Relaxed surfaces of LiCdBi (F-43m)

Miller indices refer to the conventional cell with roughly a = 6.8 Å. A slab's termination, or an adsorbate's site, needn't be the most stable one. Unless it was free, the lattice is the bulk crystal's, which may come from another functional.

A (331) slab (10 Bi, 10 Cd and 10 Li atoms), relaxed in r2SCAN+D4 with the first 12 atoms held:
30
Lattice="4.7968 0 0 2.3984 10.4544 0 0 0 29.2448" pbc="T T F"
Bi 4.797 4.402 11.899
Cd 2.398 2.751 12.288
Li 4.797 1.1 12.677
Bi 2.398 8.253 13.455
Cd 4.797 6.603 13.844
Li 2.398 4.952 14.233
Bi 2.398 1.651 15.011
Cd 0 0 15.401
Li 4.797 8.804 15.79
Bi 4.797 5.502 16.568
Cd 2.398 3.852 16.957
Li 4.797 2.201 17.346
Bi 4.797 3.151 6.804
Cd 2.398 2.119 7.953
Cd 4.797 5.468 8.447
Bi 2.398 7.243 8.455
Li 4.797 2.152 9.596
Li 2.398 4.995 10.224
Bi 2.398 0.482 10.475
Li 4.797 7.371 10.534
Cd 2.398 9.227 10.503
Li 2.398 7.16 16.362
Bi 2.398 9.444 18.194
Cd 4.797 7.621 18.634
Li 4.797 4.743 19.652
Bi 2.398 2.889 19.835
Cd 4.797 1.269 20.065
Li 4.797 9.867 20.28
Cd 2.398 5.641 21.112
Bi 4.797 7.105 21.491

A (100) slab (10 Bi, 10 Cd and 10 Li atoms), relaxed in r2SCAN+D4:
30
Lattice="6.7837 0 0 0 6.7837 0 0 0 31.4193" pbc="T T F"
Bi 3.422 0.034 8.662
Bi 6.754 3.358 8.662
Li 6.169 0.616 9.239
Li 4.007 2.776 9.239
Cd 1.696 5.088 10.09
Cd 1.696 1.696 10.474
Cd 5.088 5.088 10.461
Li 3.584 0.186 12.059
Li 6.592 3.205 12.059
Bi 6.742 0.036 12.316
Bi 3.434 3.356 12.316
Cd 1.696 5.088 13.893
Cd 5.088 1.696 14.142
Li 0.15 0 15.71
Bi 3.321 0 15.71
Bi 0.071 3.392 15.71
Li 3.242 3.392 15.71
Cd 5.088 5.088 17.277
Cd 1.696 1.696 17.527
Bi 3.434 3.427 19.103
Bi 6.742 6.748 19.103
Li 6.592 3.578 19.36
Li 3.584 6.597 19.36
Cd 1.696 5.088 20.946
Cd 5.088 1.696 20.958
Cd 1.696 1.696 21.329
Li 4.007 4.007 22.18
Li 6.169 6.168 22.18
Bi 6.754 3.426 22.757
Bi 3.422 6.749 22.757

A (210) slab (20 Bi, 20 Cd and 20 Li atoms), relaxed in r2SCAN+D4 with the first 26 atoms held:
60
Lattice="8.3083 0 0 -2.7694 12.3853 0 0 0 29.6289" pbc="T T F"
Cd 0 1.858 11.781
Cd 2.769 8.05 11.781
Li 5.539 1.239 12.539
Bi 6.924 4.335 12.539
Li 0 7.431 12.539
Bi 1.385 10.528 12.539
Cd 4.154 3.716 13.298
Cd -1.385 9.908 13.298
Bi 0 0 14.056
Li 1.385 3.096 14.056
Bi 2.769 6.193 14.056
Li 4.154 9.289 14.056
Cd 0 5.573 14.814
Cd 2.769 11.766 14.814
Bi 4.154 1.858 15.573
Li 5.539 4.954 15.573
Bi -1.385 8.05 15.573
Li 0 11.147 15.573
Cd 1.385 1.239 16.331
Cd 4.154 7.431 16.331
Li 6.924 0.619 17.09
Bi 0 3.716 17.09
Li 1.385 6.812 17.09
Bi 2.769 9.908 17.09
Cd 5.539 3.096 17.848
Cd 0 9.289 17.848
Bi 5.667 5.322 7.657
Bi 0.274 11.101 7.674
Cd 6.559 2.816 8.384
Li 1.6 1.025 8.572
Li 2.631 9.56 8.713
Cd -2.201 10.511 8.913
Cd 3.35 4.427 9.013
Bi 1.659 6.829 9.34
Bi 7.054 0.326 9.612
Li 0.072 9.143 9.929
Cd -1.117 6.118 10.002
Cd 1.425 12.185 10.062
Bi 2.846 2.351 11.013
Bi 5.608 8.599 11.047
Li 4.599 5.872 11.163
Li -1.135 11.951 11.397
Li 1.438 4.907 11.466
Li 5.575 10.402 16.654
Li 6.826 6.139 18.128
Li 2.756 2.866 18.207
Bi 3.993 5.531 18.546
Bi -1.224 11.887 18.712
Cd 4.389 10.905 19.474
Cd 1.117 4.864 19.595
Bi 5.461 0.968 19.859
Bi -0.022 7.539 20.177
Li 1.859 9.782 20.164
Cd 5.338 7.376 20.371
Cd 2.782 1.418 20.799
Li -1.584 9.888 21.064
Cd 7.47 2.39 21.188
Li 2.566 6.951 21.336
Bi 4.092 9.382 21.937
Bi 1.515 3.549 22.143
